Relaxed structures: Fm-3m VN(100) on Pm-3m CoAl(110)

4 cells of VN(100) on 3 of CoAl(110), with [001] along [1-10]; the film is strained by +3.1% and −2.8% in the plane and +0.3% along its normal. The learned potential PET-MAD placed the film on the substrate, for up to three pairs of terminations. DFT then relaxed up to 6 Å on each side of the interface, with the rest of the substrate held and the rest of the film rigid, and the same atoms of each slab alone.

The interface (18 Al, 18 Co, 24 N and 24 V atoms), relaxed in r2SCAN+rVV10:
84
Lattice="0 3.9832 0 -8.4495 0 0 0 0 35.84" pbc="T T F"
Al -7.041 0.005 6.666
Al -4.224 0.005 6.666
Al -1.408 0.005 6.666
Co -8.449 1.994 6.824
Co -5.632 1.994 6.824
Co -2.816 1.994 6.824
Al -7.041 1.991 8.715
Al -4.225 1.991 8.715
Al -1.408 1.991 8.715
Co -5.633 3.982 8.761
Co -2.816 3.982 8.761
Co 0 3.982 8.761
Al -7.042 0 10.709
Al -4.225 0 10.709
Al -1.409 0 10.709
Co -5.633 1.992 10.718
Co -2.816 1.992 10.718
Co 0 1.992 10.718
Co -5.631 0 12.691
Al -7.064 1.991 12.684
Al -4.2 1.991 12.683
Al -1.409 1.991 12.725
Co -2.788 3.983 12.735
Co -0.029 3.982 12.735
Co -5.627 1.992 14.58
Al -7.083 0 14.659
Al -4.179 0 14.661
Co -2.773 1.991 14.757
Co -0.048 1.99 14.75
Al -1.407 0 14.891
Co -5.63 0.002 16.493
Al -6.941 1.993 16.535
Al -4.332 1.993 16.572
Al -1.393 1.993 16.899
Co -8.194 0 17.03
Co -3.083 0.002 17.009
V -5.781 0.007 18.602
N -7.811 0.008 18.926
N -3.547 0.009 18.896
N -1.359 1.992 18.91
V -1.491 3.982 19.032
V -7.665 1.999 19.062
N -5.643 1.999 19.051
V -3.371 2.002 19.108
V -1.594 1.991 20.921
N -5.639 0.009 20.963
N -7.865 2.006 21.005
N -3.653 2.009 21.047
N -1.414 3.98 21.032
V -7.644 0.026 21.139
V -3.49 0.016 21.062
V -5.805 1.987 21.054
V -5.851 0.074 23
N -3.683 0.07 23.044
N -1.384 1.935 23.01
V -7.662 1.912 23.06
N -5.611 2.044 23.075
V -3.39 2.095 23.112
N -7.907 3.927 23.07
V -1.628 3.893 23.104
V -7.831 0.008 25.067
N -5.719 0.008 25.067
V -3.607 0.008 25.067
N -1.494 0.008 25.067
N -7.831 1.999 25.067
V -5.719 1.999 25.067
N -3.607 1.999 25.067
V -1.494 1.999 25.067
N -7.72 0.005 27.095
N -3.495 0.005 27.095
N -5.608 1.996 27.095
N -1.383 1.996 27.095
V -5.573 0.005 27.206
V -1.348 0.005 27.206
V -7.686 1.997 27.206
V -3.461 1.997 27.206
V -7.964 0.01 29.005
V -3.739 0.01 29.005
V -5.852 2.001 29.005
V -1.627 2.001 29.005
N -5.796 0.008 29.254
N -1.572 0.008 29.254
N -7.909 1.999 29.254
N -3.684 1.999 29.254

The strained slab of Fm-3m VN(100) alone (24 N and 24 V atoms), relaxed in r2SCAN+rVV10:
48
Lattice="0 3.9832 0 -8.4495 0 0 0 0 24" pbc="T T F"
N -5.75 1.979 6.76
N -1.524 1.979 6.763
N -7.796 3.97 6.79
N -3.574 3.97 6.793
V -7.957 1.979 7.047
V -3.736 1.979 7.048
V -5.607 3.97 7.04
V -1.377 3.971 7.039
V -5.562 1.978 8.848
V -1.338 1.979 8.848
V -7.974 3.97 8.864
N -5.799 3.97 8.946
V -3.749 3.97 8.866
N -1.574 3.97 8.947
N -7.731 1.979 8.976
N -3.506 1.978 8.977
N -5.611 1.978 10.945
N -1.385 1.979 10.945
N -7.832 3.971 10.961
V -5.736 3.969 11.04
N -3.607 3.97 10.962
V -1.51 3.971 11.042
V -7.619 1.98 11.1
V -3.393 1.977 11.101
N -8.001 1.979 13.012
V -5.888 1.979 13.012
N -3.776 1.979 13.012
V -1.664 1.979 13.012
V -8.001 3.971 13.012
N -5.888 3.971 13.012
V -3.776 3.971 13.012
N -1.664 3.971 13.012
N -5.777 1.976 15.04
N -1.553 1.976 15.04
N -7.89 3.968 15.04
N -3.665 3.968 15.04
V -7.855 1.976 15.151
V -3.63 1.976 15.151
V -5.743 3.968 15.151
V -1.518 3.968 15.151
V -6.021 1.981 16.95
V -1.796 1.981 16.95
V -8.133 3.973 16.95
V -3.909 3.973 16.95
N -8.078 1.979 17.199
N -3.853 1.979 17.199
N -5.966 3.97 17.199
N -1.741 3.97 17.199
